Relaxed structures: Fd-3m YPt2(110) on Fm-3m Au(111)

2 cells of YPt2(110) on 11 of Au(111), with [001] along [2-31]; the film is strained by +2.1% and −4.3% in the plane and +1.0% along its normal. The learned potential PET-MAD placed the film on the substrate, for up to three pairs of terminations. DFT then relaxed up to 6 Å on each side of the interface, with the rest of the substrate held and the rest of the film rigid, and the same atoms of each slab alone.

The interface (55 Au, 40 Pt and 20 Y atoms), relaxed in r2SCAN+rVV10:
115
Lattice="-1.4537 7.5535 0 -10.1757 -2.5178 0 0 0 38.4" pbc="T T F"
Au -10.174 -0.842 7.341
Au -7.267 -0.842 7.341
Au -4.36 -0.842 7.341
Au -8.721 1.676 7.341
Au -5.813 1.676 7.341
Au -2.906 1.676 7.341
Au -10.174 4.194 7.341
Au -7.267 4.194 7.341
Au -4.36 4.194 7.341
Au -1.452 4.194 7.341
Au -2.906 6.712 7.341
Au -8.722 -0.004 9.768
Au -5.814 -0.004 9.768
Au -2.907 -0.004 9.768
Au -10.176 2.514 9.768
Au -7.268 2.514 9.768
Au -4.361 2.514 9.768
Au -1.454 2.514 9.768
Au -8.722 5.032 9.768
Au -5.814 5.032 9.768
Au -2.907 5.032 9.768
Au -1.454 7.549 9.768
Au -8.722 -1.679 12.14
Au -10.176 0.839 12.14
Au -7.268 0.839 12.14
Au -4.361 0.839 12.14
Au -1.454 0.839 12.14
Au -8.722 3.357 12.14
Au -5.815 3.357 12.14
Au -2.907 3.357 12.14
Au -7.268 5.875 12.14
Au -4.361 5.875 12.14
Au -1.454 5.875 12.14
Au -5.746 1.638 14.445
Au -2.916 6.749 14.418
Au -7.378 -0.858 14.472
Au -4.31 -0.864 14.511
Au -10.193 -0.749 14.542
Au -8.692 1.709 14.54
Au -10.124 4.174 14.486
Au -1.431 4.195 14.49
Au -7.278 4.323 14.498
Au -2.882 1.719 14.582
Au -4.44 4.137 14.557
Au -7.038 2.673 16.643
Au -5.962 -0.176 16.665
Au -11.62 5.025 16.668
Au -2.909 5.089 16.66
Au -2.878 -0.094 16.936
Au -10.202 2.655 16.994
Au -8.687 0.292 17.128
Au -4.314 2.32 17.154
Au -1.399 2.538 17.161
Au -5.704 4.94 17.597
Au -8.787 5.144 17.583
Pt -9.908 -1.359 19
Pt -4.76 -0.01 18.977
Pt -8.187 2.633 18.973
Pt -3.002 3.941 19.006
Y -7.483 -0.12 19.904
Y -2.411 1.17 19.861
Y -10.511 1.38 19.89
Y -5.445 2.693 19.951
Pt -7.199 5.044 20.25
Pt -9.76 4.446 20.285
Pt -4.657 5.709 20.26
Pt -2.11 6.298 20.412
Pt -9.921 -1.521 21.634
Pt -4.874 -0.289 21.62
Pt -8.148 2.833 21.614
Pt -3.113 4.073 21.631
Pt -1.274 2.707 22.929
Y -10.799 3.113 22.892
Y -5.727 4.409 22.886
Y -8.667 5.705 22.873
Y -3.574 6.982 22.884
Pt -8.856 0.587 22.981
Pt -6.355 1.452 22.952
Pt -3.77 1.825 22.981
Pt -9.965 -1.555 24.297
Pt -4.877 -0.296 24.297
Pt -8.15 2.852 24.297
Pt -3.062 4.111 24.297
Y -7.575 0.006 25.661
Y -10.536 1.291 25.661
Y -2.488 1.265 25.661
Y -5.448 2.55 25.661
Pt -9.783 4.427 25.663
Pt -7.238 5.054 25.658
Pt -4.695 5.686 25.663
Pt -2.15 6.312 25.658
Pt -9.971 -1.569 27.033
Pt -4.883 -0.31 27.033
Pt -8.149 2.862 27.028
Pt -3.062 4.121 27.028
Pt -9.027 0.633 28.331
Pt -6.492 1.306 28.32
Pt -3.939 1.892 28.331
Pt -1.404 2.566 28.32
Y -10.823 3.143 28.256
Y -5.735 4.402 28.256
Y -8.732 5.698 28.254
Y -3.644 6.957 28.254
Pt -10.02 -1.267 30.018
Pt -4.932 -0.008 30.018
Pt -8.105 2.569 30.011
Pt -3.017 3.828 30.011
Pt -7.24 5.053 30.614
Pt -2.152 6.312 30.614
Pt -9.787 4.428 30.681
Pt -4.699 5.687 30.681
Y -7.555 -0.135 31.018
Y -2.467 1.124 31.018
Y -10.559 1.438 31.022
Y -5.471 2.697 31.022

The strained slab of Fd-3m YPt2(110) alone (40 Pt and 20 Y atoms), relaxed in r2SCAN+rVV10:
60
Lattice="-1.4537 7.5535 0 -10.1757 -2.5178 0 0 0 25.6" pbc="T T F"
Pt -9.972 -1.137 6.803
Pt -4.884 0.122 6.803
Pt -7.988 2.479 6.806
Pt -2.9 3.737 6.806
Y -7.492 -0.093 7.887
Y -2.404 1.166 7.887
Y -10.482 1.416 7.873
Y -5.394 2.675 7.873
Pt -9.733 4.452 7.935
Pt -4.646 5.711 7.935
Pt -7.18 5.044 8.14
Pt -2.093 6.303 8.14
Pt -9.863 -1.592 9.396
Pt -4.775 -0.334 9.396
Pt -8.206 2.89 9.391
Pt -3.118 4.15 9.391
Pt -8.842 0.582 10.739
Pt -6.345 1.438 10.659
Pt -3.754 1.841 10.738
Pt -1.257 2.697 10.659
Y -10.79 3.147 10.734
Y -5.702 4.406 10.734
Y -8.639 5.689 10.742
Y -3.551 6.948 10.742
Pt -9.931 -1.553 12.069
Pt -4.843 -0.294 12.069
Pt -8.116 2.855 12.069
Pt -3.028 4.114 12.069
Y -7.542 0.009 13.433
Y -10.502 1.294 13.433
Y -2.454 1.268 13.433
Y -5.414 2.553 13.433
Pt -9.749 4.43 13.435
Pt -7.204 5.056 13.431
Pt -4.661 5.689 13.435
Pt -2.116 6.315 13.431
Pt -9.937 -1.566 14.805
Pt -4.849 -0.308 14.805
Pt -8.116 2.865 14.8
Pt -3.028 4.124 14.8
Y -10.789 3.145 16.028
Y -5.701 4.404 16.028
Y -8.698 5.7 16.026
Y -3.61 6.959 16.026
Pt -8.993 0.636 16.103
Pt -6.458 1.309 16.092
Pt -3.905 1.895 16.103
Pt -1.37 2.568 16.092
Pt -9.986 -1.264 17.79
Pt -4.898 -0.005 17.79
Pt -8.071 2.571 17.783
Pt -2.984 3.83 17.783
Pt -7.206 5.056 18.387
Pt -2.118 6.315 18.387
Pt -9.753 4.43 18.454
Pt -4.665 5.689 18.454
Y -7.521 -0.132 18.791
Y -2.433 1.127 18.791
Y -10.525 1.441 18.794
Y -5.437 2.7 18.794

The interface (55 Au, 40 Pt and 20 Y atoms), relaxed in r2SCAN+rVV10:
115
Lattice="-1.4537 7.5535 0 -10.1757 -2.5178 0 0 0 38.4" pbc="T T F"
Au -10.174 -0.842 6.973
Au -7.267 -0.842 6.973
Au -4.36 -0.842 6.973
Au -8.721 1.676 6.973
Au -5.813 1.676 6.973
Au -2.906 1.676 6.973
Au -10.174 4.194 6.973
Au -7.267 4.194 6.973
Au -4.36 4.194 6.973
Au -1.452 4.194 6.973
Au -2.906 6.712 6.973
Au -8.722 -0.004 9.401
Au -5.814 -0.004 9.401
Au -2.907 -0.004 9.401
Au -10.176 2.514 9.401
Au -7.268 2.514 9.401
Au -4.361 2.514 9.401
Au -1.454 2.514 9.401
Au -8.722 5.032 9.401
Au -5.814 5.032 9.401
Au -2.907 5.032 9.401
Au -1.454 7.549 9.401
Au -8.722 -1.679 11.772
Au -10.176 0.839 11.772
Au -7.268 0.839 11.772
Au -4.361 0.839 11.772
Au -1.454 0.839 11.772
Au -8.722 3.357 11.772
Au -5.815 3.357 11.772
Au -2.907 3.357 11.772
Au -7.268 5.875 11.772
Au -4.361 5.875 11.772
Au -1.454 5.875 11.772
Au -5.802 1.622 14.039
Au -10.176 -0.818 14.114
Au -2.906 1.592 14.085
Au -8.798 1.677 14.09
Au -1.45 4.19 14.128
Au -10.158 4.278 14.066
Au -2.973 6.668 14.147
Au -7.299 4.238 14.174
Au -4.36 4.158 14.15
Au -4.382 -0.855 14.278
Au -7.256 -0.83 14.376
Au -7.269 2.264 16.269
Au -0.069 0.048 16.403
Au -4.36 2.284 16.395
Au -1.692 2.183 16.505
Au -9.834 3.102 16.515
Au -2.715 4.926 16.484
Au -5.798 4.973 16.499
Au -9.013 0.136 16.606
Au -5.777 -0.173 16.849
Au -2.602 -0.639 17.813
Au -9.136 5.499 17.854
Pt -0.835 3.998 18.297
Pt -5.979 3.015 18.405
Pt -4.265 0.993 19.18
Y -1.417 6.734 19.186
Y -8.583 2.703 19.299
Y -3.5 3.984 19.271
Y -6.512 5.592 19.319
Pt -9.325 -0.343 19.437
Pt -6.795 0.332 19.604
Pt -1.734 1.604 19.566
Pt -2.744 -0.666 20.683
Pt -9.211 5.5 20.67
Pt -10.859 1.186 20.901
Pt -5.729 2.418 20.93
Pt -2.331 5.468 21.975
Y -0.171 0.863 22.108
Pt -7.404 4.161 22.084
Y -5.264 -0.325 22.179
Y -8.221 0.93 22.173
Y -3.1 2.21 22.15
Pt -9.925 3.378 22.217
Pt -4.839 4.661 22.188
Pt -7.66 -1.884 23.451
Pt -5.894 2.53 23.539
Pt -0.86 3.795 23.523
Pt -4.005 6.907 23.478
Pt -9.324 -0.324 24.869
Pt -6.779 0.302 24.865
Pt -4.236 0.934 24.869
Pt -1.691 1.561 24.865
Y -8.57 2.808 24.867
Y -3.482 4.067 24.867
Y -6.443 5.352 24.867
Y -1.355 6.611 24.867
Pt -5.91 2.553 26.151
Pt -0.822 3.812 26.151
Pt -7.69 -1.871 26.28
Pt -2.602 -0.612 26.28
Y -8.236 0.891 27.472
Y -3.148 2.15 27.472
Pt -9.841 3.357 27.523
Pt -4.753 4.616 27.523
Y -10.327 -1.662 27.578
Y -5.24 -0.403 27.578
Pt -7.355 4.271 27.594
Pt -2.267 5.53 27.594
Pt -5.866 2.461 28.803
Pt -0.779 3.72 28.803
Pt -9.144 5.317 29.263
Pt -4.056 6.576 29.263
Pt -6.854 0.235 29.935
Pt -1.766 1.494 29.935
Pt -9.369 -0.429 30.112
Pt -4.281 0.83 30.112
Y -8.538 2.629 30.337
Y -3.45 3.888 30.337
Y -6.497 5.486 30.474
Y -1.409 6.745 30.474
Pt -5.905 2.945 31.393
Pt -0.817 4.204 31.393

The strained slab of Fd-3m YPt2(110) alone (40 Pt and 20 Y atoms), relaxed in r2SCAN+rVV10:
60
Lattice="-1.4537 7.5535 0 -10.1757 -2.5178 0 0 0 26.88" pbc="T T F"
Pt -5.944 2.858 6.898
Pt -0.856 4.116 6.898
Y -6.525 5.376 7.887
Y -1.438 6.635 7.884
Y -8.574 2.569 8.028
Y -3.486 3.829 8.028
Pt -9.365 -0.473 8.167
Pt -4.277 0.787 8.168
Pt -6.842 0.169 8.403
Pt -1.754 1.429 8.402
Pt -9.186 5.247 9.009
Pt -4.097 6.507 9.01
Pt -5.844 2.429 9.477
Pt -0.754 3.688 9.477
Pt -7.355 4.245 10.687
Pt -2.267 5.503 10.686
Y -10.313 -1.695 10.765
Y -5.225 -0.436 10.766
Pt -9.831 3.306 10.805
Pt -4.743 4.565 10.804
Y -8.212 0.864 10.871
Y -3.124 2.123 10.871
Pt -5.925 2.483 12.115
Pt -0.837 3.742 12.115
Pt -9.133 5.643 12.059
Pt -4.045 6.902 12.059
Pt -9.329 -0.357 13.48
Pt -6.784 0.269 13.476
Pt -4.241 0.902 13.48
Pt -1.696 1.528 13.476
Y -8.575 2.775 13.478
Y -3.487 4.034 13.478
Y -6.448 5.319 13.478
Y -1.36 6.578 13.478
Pt -5.915 2.52 14.762
Pt -0.827 3.779 14.762
Pt -7.695 -1.903 14.891
Pt -2.607 -0.644 14.891
Y -8.241 0.858 16.084
Y -3.153 2.117 16.084
Pt -9.845 3.324 16.134
Pt -4.758 4.583 16.134
Y -10.332 -1.695 16.189
Y -5.244 -0.436 16.189
Pt -7.36 4.238 16.205
Pt -2.272 5.497 16.205
Pt -5.871 2.428 17.415
Pt -0.783 3.687 17.415
Pt -9.149 5.285 17.875
Pt -4.061 6.544 17.875
Pt -6.858 0.203 18.546
Pt -1.77 1.462 18.546
Pt -9.374 -0.462 18.723
Pt -4.286 0.797 18.723
Y -8.543 2.596 18.948
Y -3.455 3.855 18.948
Y -6.501 5.453 19.085
Y -1.414 6.712 19.085
Pt -5.909 2.912 20.004
Pt -0.822 4.171 20.004

The interface (55 Au, 40 Pt and 20 Y atoms), relaxed in r2SCAN+rVV10:
115
Lattice="-1.4537 7.5535 0 -10.1757 -2.5178 0 0 0 38.4" pbc="T T F"
Au -10.174 -0.842 7.198
Au -7.267 -0.842 7.198
Au -4.36 -0.842 7.198
Au -8.721 1.676 7.198
Au -5.813 1.676 7.198
Au -2.906 1.676 7.198
Au -10.174 4.194 7.198
Au -7.267 4.194 7.198
Au -4.36 4.194 7.198
Au -1.452 4.194 7.198
Au -2.906 6.712 7.198
Au -8.722 -0.004 9.626
Au -5.814 -0.004 9.626
Au -2.907 -0.004 9.626
Au -10.176 2.514 9.626
Au -7.268 2.514 9.626
Au -4.361 2.514 9.626
Au -1.454 2.514 9.626
Au -8.722 5.032 9.626
Au -5.814 5.032 9.626
Au -2.907 5.032 9.626
Au -1.454 7.549 9.626
Au -8.722 -1.679 11.997
Au -10.176 0.839 11.997
Au -7.268 0.839 11.997
Au -4.361 0.839 11.997
Au -1.454 0.839 11.997
Au -8.722 3.357 11.997
Au -5.815 3.357 11.997
Au -2.907 3.357 11.997
Au -7.268 5.875 11.997
Au -4.361 5.875 11.997
Au -1.454 5.875 11.997
Au -10.181 -0.906 14.306
Au -7.291 -0.818 14.327
Au -5.836 1.722 14.334
Au -2.895 1.69 14.339
Au -10.086 4.15 14.313
Au -4.354 -0.744 14.372
Au -4.385 4.179 14.394
Au -1.409 4.218 14.397
Au -7.239 4.314 14.36
Au -2.981 6.673 14.404
Au -8.701 1.711 14.469
Au -11.504 4.728 16.559
Au -8.828 -0.128 16.732
Au -1.381 2.436 16.693
Au -6.806 2.931 16.714
Au -6.15 0.135 16.769
Au -3.071 4.715 16.761
Au -5.697 5.614 16.829
Au -4.194 2.024 16.865
Au -8.704 5.049 16.864
Au -10.059 2.341 17.052
Au -2.344 0.04 17.725
Y -7.827 1.512 19.05
Pt -6.992 4.472 19.027
Pt -1.861 5.801 18.958
Y -9.852 -1.322 19.142
Y -4.803 -0.012 19.273
Y -2.727 2.8 19.259
Pt -9.521 3.879 19.431
Pt -4.449 5.157 19.421
Pt -10.635 1.646 20.433
Pt -5.475 2.868 20.405
Pt -6.993 -1.469 20.48
Pt -1.898 -0.177 20.49
Pt -8.808 0.106 21.606
Pt -3.713 1.346 21.733
Pt -6.272 0.738 21.925
Y -8.04 3.201 21.901
Y -10.968 4.555 21.94
Pt -1.173 2.012 21.97
Y -2.942 4.563 21.957
Y -5.921 5.746 21.96
Pt -7.252 -1.411 23.226
Pt -2.129 -0.185 23.214
Pt -10.327 1.662 23.199
Pt -5.277 2.924 23.198
Y -9.853 -1.159 24.56
Y -4.766 0.1 24.56
Y -7.726 1.385 24.56
Y -2.638 2.644 24.56
Pt -9.516 3.888 24.558
Pt -6.973 4.521 24.562
Pt -4.428 5.147 24.558
Pt -1.885 5.78 24.562
Pt -7.157 -1.46 25.923
Pt -2.069 -0.201 25.923
Pt -10.425 1.686 25.922
Pt -5.338 2.945 25.922
Pt -6.244 0.741 27.224
Pt -1.156 2 27.224
Pt -8.789 0.115 27.311
Pt -3.701 1.374 27.311
Y -8.041 3.232 27.269
Y -10.992 4.547 27.265
Y -2.953 4.49 27.269
Y -5.904 5.806 27.265
Pt -7.089 -1.475 28.578
Pt -2.001 -0.216 28.578
Pt -10.493 1.696 28.581
Pt -5.405 2.955 28.581
Pt -9.528 3.894 29.798
Pt -4.44 5.153 29.798
Pt -6.982 4.511 30.016
Pt -1.894 5.77 30.016
Y -9.841 -1.281 30.185
Y -4.753 -0.022 30.185
Y -7.747 1.514 30.191
Y -2.659 2.773 30.191
Pt -7.221 -1.081 31.179
Pt -2.133 0.177 31.179
Pt -10.365 1.314 31.184
Pt -5.277 2.573 31.184

The strained slab of Fd-3m YPt2(110) alone (40 Pt and 20 Y atoms), relaxed in r2SCAN+rVV10:
60
Lattice="-1.4537 7.5535 0 -10.1757 -2.5178 0 0 0 25.6" pbc="T T F"
Y -7.752 1.483 6.849
Y -2.664 2.742 6.849
Y -9.805 -1.328 6.869
Y -4.717 -0.069 6.869
Pt -6.956 4.521 7.02
Pt -1.868 5.78 7.02
Pt -9.486 3.843 7.186
Pt -4.398 5.101 7.186
Pt -10.44 1.397 7.838
Pt -5.352 2.655 7.838
Pt -7.176 -1.251 7.891
Pt -2.088 0.008 7.892
Pt -8.589 0.361 9.456
Pt -5.969 0.612 9.508
Pt -3.501 1.62 9.456
Pt -0.882 1.871 9.508
Y -7.965 3.255 9.559
Y -10.947 4.468 9.583
Y -2.878 4.515 9.56
Y -5.859 5.727 9.583
Pt -7.19 -1.49 10.766
Pt -2.102 -0.231 10.766
Pt -10.426 1.681 10.79
Pt -5.338 2.94 10.79
Y -9.853 -1.165 12.17
Y -4.766 0.094 12.17
Y -7.726 1.379 12.17
Y -2.638 2.638 12.17
Pt -9.516 3.882 12.168
Pt -6.973 4.515 12.172
Pt -4.428 5.141 12.168
Pt -1.885 5.774 12.172
Pt -7.157 -1.466 13.532
Pt -2.069 -0.207 13.532
Pt -10.425 1.68 13.532
Pt -5.338 2.939 13.532
Pt -6.244 0.735 14.834
Pt -1.156 1.994 14.834
Pt -8.789 0.109 14.92
Pt -3.701 1.368 14.92
Y -8.041 3.226 14.879
Y -10.992 4.541 14.875
Y -2.953 4.484 14.879
Y -5.904 5.8 14.875
Pt -7.089 -1.481 16.188
Pt -2.001 -0.222 16.188
Pt -10.493 1.69 16.191
Pt -5.405 2.949 16.191
Pt -9.528 3.888 17.407
Pt -4.44 5.147 17.407
Pt -6.982 4.505 17.626
Pt -1.894 5.764 17.626
Y -9.841 -1.287 17.795
Y -4.753 -0.028 17.795
Y -7.747 1.508 17.8
Y -2.659 2.767 17.8
Pt -7.221 -1.087 18.789
Pt -2.133 0.171 18.789
Pt -10.364 1.308 18.794
Pt -5.277 2.567 18.794
